Relaxed structures: NiAl(110) on HfC(110) (rock salt structure)

The metal film is strained to fit the substrate, and the learned potential PET-MAD placed it. DFT then relaxed the substrate's upper half and the film's two nearest planes, with the rest of the film rigid.

The substrate's slab alone (15 C and 15 Hf atoms), relaxed in r2SCAN+rVV10:
30
Lattice="3.2741 4.6302 0 -6.5481 4.6302 0 0 0 25.8539" pbc="T T F"
C -3.274 2.315 5.5
C 0 2.315 5.5
C -3.274 6.945 5.5
Hf 0 0.001 5.58
Hf -3.274 4.631 5.58
Hf 0 4.631 5.58
C -4.911 4.631 7.022
C -1.637 4.631 7.022
C 1.637 4.631 7.022
Hf -1.637 2.316 7.056
Hf 1.637 2.316 7.056
Hf -1.637 6.946 7.056
Hf 0 0 8.716
C -3.274 2.315 8.716
C 0 2.315 8.716
Hf -3.274 4.63 8.716
Hf 0 4.63 8.716
C -3.274 6.945 8.716
Hf -1.637 2.316 10.376
Hf 1.637 2.316 10.376
C -4.911 4.631 10.41
C -1.637 4.631 10.41
C 1.637 4.631 10.41
Hf -1.637 6.946 10.376
Hf 0 0.001 11.851
C -3.274 2.315 11.931
C 0 2.315 11.931
Hf -3.274 4.631 11.851
Hf 0 4.631 11.851
C -3.274 6.945 11.931

The strained film alone (16 Al and 16 Ni atoms), relaxed in r2SCAN+rVV10:
32
Lattice="3.2741 4.6302 0 -6.5481 4.6302 0 0 0 25.8539" pbc="T T F"
Al -0.792 2.581 14.118
Al -4.066 4.896 14.118
Al 0.845 4.896 14.118
Al -2.429 7.212 14.118
Ni 0.026 0.266 14.313
Ni -3.248 2.581 14.313
Ni 1.663 2.581 14.313
Ni -1.611 4.896 14.313
Al 0.845 1.424 16.228
Al -2.429 3.739 16.228
Al 2.482 3.739 16.228
Al -0.792 6.054 16.228
Ni -1.611 1.424 16.257
Ni -4.885 3.739 16.257
Ni 0.026 3.739 16.257
Ni -3.248 6.054 16.257
Ni 0.026 0.266 18.256
Ni -3.248 2.581 18.256
Al -0.793 2.581 18.256
Ni 1.663 2.581 18.256
Al -4.067 4.896 18.256
Ni -1.611 4.896 18.256
Al 0.845 4.896 18.256
Al -2.43 7.212 18.256
Ni -1.611 1.424 20.276
Al 0.844 1.424 20.276
Ni -4.885 3.739 20.276
Al -2.43 3.739 20.276
Ni 0.026 3.739 20.276
Al 2.482 3.739 20.276
Ni -3.248 6.054 20.276
Al -0.793 6.054 20.276
